Relaxed structures from a DFT study of an O vacancy holding one H in amorphous Ga2O3

They can include metastable forms and reference structures, such as a clean host or a free molecule. Learned potentials proposed many of the starting structures, and made any amorphous part.

A periodic cell (Ga72HO107, charge +1), relaxed in HSE06:
180
Lattice="12.9577 0 0 0 12.9577 0 0 0 12.9577" pbc="T T T"
O 3.786 0.477 0.083
Ga 9.133 2.061 0.136
O 2.213 2.405 0.087
O 11.689 12.348 0.183
O 1.695 5.06 0.279
O 8.004 7.124 0.25
O 10.341 8.873 0.394
Ga 8.091 11.899 0.387
Ga 0.501 11.865 0.539
O 2.85 8.031 0.704
O 10.561 3.068 0.808
O 8.063 3.415 0.786
Ga 6.275 3.736 0.844
O 5.055 10.7 0.835
O 9.233 0.476 0.948
Ga 3.912 2.232 0.909
Ga 9.555 4.712 0.912
O 11.357 5.529 0.888
O 0.051 7.483 0.973
O 5.756 8.139 0.981
Ga 1.311 8.664 1.461
O 1.158 10.433 1.526
O 6.164 5.411 1.621
O 5.577 2.234 1.85
O 9.2 11.106 1.751
Ga 1.688 4.223 1.922
Ga 4.242 8.213 1.938
O 6.922 12.333 1.921
Ga 10.684 12.467 1.876
Ga 7.993 7.099 2.082
Ga 10.283 9.563 2.139
O 0.601 12.715 2.227
Ga 11.554 3.107 2.327
Ga 12.227 6.29 2.337
O 0.44 2.924 2.352
O 3.282 3.464 2.447
O 9.016 5.594 2.407
O 11.639 10.801 2.427
Ga 5.615 11.026 2.603
O 11.411 1.321 2.833
O 8.932 8.526 2.824
O 1.027 5.679 2.944
Ga 5.997 0.957 3.043
O 3.986 6.695 2.999
O 4.662 12.564 3.03
Ga 0.572 1.267 3.243
O 11.632 7.816 3.162
O 4.472 9.585 3.172
Ga 0.408 11.065 3.207
Ga 5.661 5.932 3.296
O 1.888 8.455 3.332
Ga 8.262 12.106 3.263
O 11.258 4.559 3.421
O 7.036 7.08 3.664
Ga 2.282 6.697 3.826
O 9.998 12.383 3.793
O 7.648 0.886 3.896
O 2.308 1.324 3.979
O 7.018 10.93 4.029
Ga 9.599 5.021 4.123
O 2.142 11.31 4.062
Ga 3.495 2.785 4.162
Ga 2.968 9.691 4.24
Ga 3.289 12.751 4.2
O 4.989 1.753 4.549
O 8.212 3.853 4.533
Ga 10.986 0.717 4.577
Ga 8.671 8.038 4.618
Ga 11.711 8.63 4.748
O 5.377 4.908 4.779
O 12.871 10.098 4.776
O 12.798 0.58 4.89
Ga 8.322 2.063 5.126
O 10.041 9.378 5.069
O 9.68 6.544 5.16
O 3.012 3.731 5.625
O 2.64 6.606 5.577
O 10.025 1.75 5.711
Ga 6.771 4.175 5.762
Ga 7.208 10.731 5.833
O 7.594 8.757 5.885
O 4.047 12.56 5.867
O 3.461 9.615 5.992
Ga 4.04 5.469 6.053
Ga 5.519 1.045 6.245
O 6.932 2.394 6.292
O 12.792 2.93 6.328
O 11.774 7.918 6.438
H 2.017 12.15 6.374
Ga 0.321 10.478 6.549
Ga 0.439 1.149 6.616
O 10.234 4.431 6.591
O 6.699 12.619 6.601
Ga 10.923 6.193 6.697
O 4.774 7.189 6.788
Ga 10.09 9.915 6.822
O 8.742 11.19 6.785
O 1.157 12.109 6.81
Ga 6.202 8.285 6.946
Ga 4.301 11.06 6.871
O 5.856 10.143 6.959
O 12.747 5.781 7.131
O 1.259 9.023 7.109
Ga 11.009 2.751 7.21
O 7.319 5.139 7.194
Ga 3.103 8.128 7.152
O 11.6 10.951 7.275
Ga 3.286 3.012 7.381
O 4.748 4.35 7.359
O 2.043 1.493 7.535
Ga 0.437 4.15 7.592
Ga 0.338 7.491 7.635
O 11.864 0.91 7.664
O 4.621 1.671 7.754
Ga 7.844 12.343 8.026
Ga 8.997 4.743 8.091
O 2.128 6.965 8.238
O 2.142 4.241 8.262
O 9.485 2.875 8.427
O 10.142 6.268 8.445
O 9.78 8.995 8.352
Ga 11.207 12.371 8.427
O 3.693 11.652 8.492
Ga 6.064 4.727 8.661
O 6.863 8.056 8.676
O 9.457 0.031 8.838
O 12.116 3.445 8.771
Ga 2.489 0.213 8.855
O 4.099 8.812 8.914
O 12.514 8.09 9.23
Ga 8.207 9.191 9.284
O 6.89 0.55 9.437
Ga 2.738 5.719 9.437
O 7.556 10.926 9.367
Ga 5.285 1.572 9.502
O 7.797 4.829 9.537
O 4.783 5.938 9.578
Ga 10.668 7.665 9.584
Ga 5.348 7.702 9.718
Ga 9.401 1.693 9.781
Ga 3.624 10.34 9.818
O 5.515 3.357 9.901
O 1.794 10.126 10.056
O 11.961 11.843 10.081
O 3.676 0.897 10.247
Ga 0.926 11.822 10.193
Ga 12.427 2.567 10.316
Ga 0.882 8.544 10.499
O 1.174 2.084 10.746
O 9.165 8.393 10.658
Ga 7.515 12.218 10.678
O 11.026 1.404 10.759
O 2.89 4.485 10.825
O 1.964 7.053 10.899
Ga 8.104 4.247 11.209
O 8.544 2.372 11.298
Ga 4.755 4.474 11.309
O 11.424 6.986 11.304
O 4.687 10.692 11.29
O 5.995 8.044 11.381
O 12.654 4.05 11.483
Ga 10.945 12.583 11.48
O 9.155 12.169 11.583
Ga 2.425 1.004 11.753
Ga 1.546 3.707 11.847
O 0.083 9.366 11.926
O 9.628 4.918 11.988
O 6.606 4.955 11.983
Ga 11.455 5.299 11.995
O 1.357 12.398 11.974
O 6.633 12.594 12.215
O 4.385 6.026 12.397
Ga 8.746 8.624 12.415
Ga 2.653 6.518 12.532
Ga 5.805 9.507 12.534
Ga 11.885 8.2 12.634
O 7.606 10.077 12.594
Ga 4.882 12.092 12.582
O 4.882 3.232 12.675
Ga 6.125 6.621 12.807
